Relaxed surfaces of WB (I41/amd)

Miller indices refer to the conventional cell with roughly a = 3.1 Å, c = 16.9 Å. A slab's termination, or an adsorbate's site, needn't be the most stable one. Unless it was free, the lattice is the bulk crystal's, which may come from another functional.

A (112) slab with O added as an adsorbate (32 B, 1 O and 32 W atoms), relaxed in RPBE with the first 32 atoms held:
65
Lattice="-8.9267 0 0 -4.4634 -8.8102 0 0 0 22.0268" pbc="T T F"
B -9.464 -8.682 6.147
B -5.001 -8.682 6.147
B -10.621 -4.277 6.147
B -6.157 -4.277 6.147
B -11.667 -5.709 6.349
B -7.204 -5.709 6.349
B -8.418 -1.304 6.349
B -3.955 -1.304 6.349
W -11.719 -8.103 6.474
W -7.256 -8.103 6.474
W -8.366 -3.698 6.474
W -3.903 -3.698 6.474
W -9.463 -6.321 6.771
W -4.999 -6.321 6.771
W -6.159 -1.915 6.771
W -1.696 -1.915 6.771
B -8.396 -4.886 8.335
B -3.933 -4.886 8.335
B -7.226 -0.48 8.335
B -2.762 -0.48 8.335
W -9.442 -8.632 8.527
W -4.978 -8.632 8.527
W -10.643 -4.227 8.527
W -6.18 -4.227 8.527
W -11.676 -6.876 8.887
W -7.213 -6.876 8.887
W -8.409 -2.471 8.887
W -3.945 -2.471 8.887
B -9.462 -6.206 9.023
B -4.999 -6.206 9.023
B -6.159 -1.8 9.023
B -1.696 -1.8 9.023
B -10.619 -5.438 10.492
B -6.159 -5.436 10.501
B -5.008 -1.04 10.48
B -0.537 -1.043 10.489
W -8.408 -4.774 10.632
W -3.945 -4.76 10.647
W -7.236 -0.365 10.644
W -2.741 -0.361 10.632
W -9.443 -7.424 10.991
W -4.985 -7.412 10.998
W -6.183 -3.012 11.003
W -1.705 -3.015 11.055
B -11.691 -6.763 11.183
B -7.229 -6.762 11.183
B -8.396 -2.354 11.218
B -3.911 -2.331 11.228
W -10.641 -5.352 12.736
W -5.031 -0.886 12.719
W -6.179 -5.322 12.754
B -2.811 -1.552 12.8
W -0.506 -0.896 12.764
W -7.265 -7.923 13.048
W -11.737 -7.938 13.05
W -3.925 -3.572 13.071
W -8.335 -3.542 13.08
B -7.167 -1.518 13.123
B -8.433 -5.925 13.202
B -3.964 -5.934 13.196
B -9.465 -7.375 13.373
B -5.013 -7.38 13.389
B -6.142 -2.95 13.375
B -1.801 -3.028 13.567
O -9.686 -2.448 14.341

A (112) slab with O added as an adsorbate (32 B, 1 O and 32 W atoms), relaxed in RPBE with the first 32 atoms held:
65
Lattice="-8.9267 0 0 -4.4634 -8.8102 0 0 0 22.0268" pbc="T T F"
B -9.464 -8.682 6.147
B -5.001 -8.682 6.147
B -10.621 -4.277 6.147
B -6.157 -4.277 6.147
B -11.667 -5.709 6.349
B -7.204 -5.709 6.349
B -8.418 -1.304 6.349
B -3.955 -1.304 6.349
W -11.719 -8.103 6.474
W -7.256 -8.103 6.474
W -8.366 -3.698 6.474
W -3.903 -3.698 6.474
W -9.463 -6.321 6.771
W -4.999 -6.321 6.771
W -6.159 -1.915 6.771
W -1.696 -1.915 6.771
B -8.396 -4.886 8.335
B -3.933 -4.886 8.335
B -7.226 -0.48 8.335
B -2.762 -0.48 8.335
W -9.442 -8.632 8.527
W -4.978 -8.632 8.527
W -10.643 -4.227 8.527
W -6.18 -4.227 8.527
W -11.676 -6.876 8.887
W -7.213 -6.876 8.887
W -8.409 -2.471 8.887
W -3.945 -2.471 8.887
B -9.462 -6.206 9.023
B -4.999 -6.206 9.023
B -6.159 -1.8 9.023
B -1.696 -1.8 9.023
B -10.62 -5.429 10.497
B -6.152 -5.441 10.495
B -5.005 -1.052 10.497
B -0.543 -1.034 10.491
W -8.397 -4.772 10.63
W -3.937 -4.746 10.625
W -7.229 -0.36 10.635
W -2.762 -0.382 10.652
W -9.446 -7.427 11.001
W -4.982 -7.409 11.013
W -6.158 -3.015 11.003
W -1.714 -3.019 10.998
B -7.228 -6.764 11.191
B -11.696 -6.739 11.205
B -8.387 -2.356 11.183
B -3.916 -2.385 11.269
W -10.599 -5.318 12.737
W -6.172 -5.313 12.744
W -5.04 -0.928 12.743
W -0.519 -0.925 12.737
B -2.786 -1.643 12.885
W -7.251 -7.947 13.044
B -3.946 -5.961 12.998
W -8.369 -3.536 13.047
W -11.703 -7.971 13.056
B -8.409 -5.945 13.148
B -1.658 -2.986 13.324
B -7.227 -1.529 13.252
B -9.461 -7.379 13.373
B -5.003 -7.386 13.368
B -6.191 -2.957 13.357
W -3.925 -3.609 13.619
O -3.918 -3.711 15.332

A (112) slab (32 B and 32 W atoms), relaxed in RPBE with the first 32 atoms held:
64
Lattice="-8.9267 0 0 -4.4634 -8.8102 0 0 0 22.0268" pbc="T T F"
B -9.464 -8.682 6.147
B -5.001 -8.682 6.147
B -10.621 -4.277 6.147
B -6.157 -4.277 6.147
B -11.667 -5.709 6.349
B -7.204 -5.709 6.349
B -8.418 -1.304 6.349
B -3.955 -1.304 6.349
W -11.719 -8.103 6.474
W -7.256 -8.103 6.474
W -8.366 -3.698 6.474
W -3.903 -3.698 6.474
W -9.463 -6.321 6.771
W -4.999 -6.321 6.771
W -6.159 -1.915 6.771
W -1.696 -1.915 6.771
B -8.396 -4.886 8.335
B -3.933 -4.886 8.335
B -7.226 -0.48 8.335
B -2.762 -0.48 8.335
W -9.442 -8.632 8.527
W -4.978 -8.632 8.527
W -10.643 -4.227 8.527
W -6.18 -4.227 8.527
W -11.676 -6.876 8.887
W -7.213 -6.876 8.887
W -8.409 -2.471 8.887
W -3.945 -2.471 8.887
B -9.462 -6.206 9.023
B -4.999 -6.206 9.023
B -6.159 -1.8 9.023
B -1.696 -1.8 9.023
B -10.621 -5.434 10.502
B -6.158 -5.435 10.501
B -5 -1.03 10.501
B -0.537 -1.029 10.501
W -8.407 -4.763 10.641
W -3.944 -4.763 10.641
W -7.215 -0.358 10.642
W -2.751 -0.358 10.641
W -9.441 -7.413 11.001
W -4.979 -7.413 11.001
W -6.18 -3.008 11.001
W -1.716 -3.008 11
B -11.687 -6.753 11.192
B -7.224 -6.753 11.192
B -8.397 -2.348 11.193
B -3.934 -2.349 11.192
W -10.622 -5.318 12.754
W -6.159 -5.317 12.754
W -4.999 -0.912 12.754
W -0.535 -0.912 12.753
W -11.719 -7.939 13.054
W -7.256 -7.938 13.054
W -8.366 -3.535 13.054
W -3.902 -3.534 13.054
B -8.417 -5.927 13.17
B -3.953 -5.927 13.17
B -7.204 -1.523 13.167
B -2.741 -1.521 13.169
B -9.463 -7.363 13.379
B -5 -7.362 13.379
B -6.158 -2.958 13.379
B -1.695 -2.957 13.379
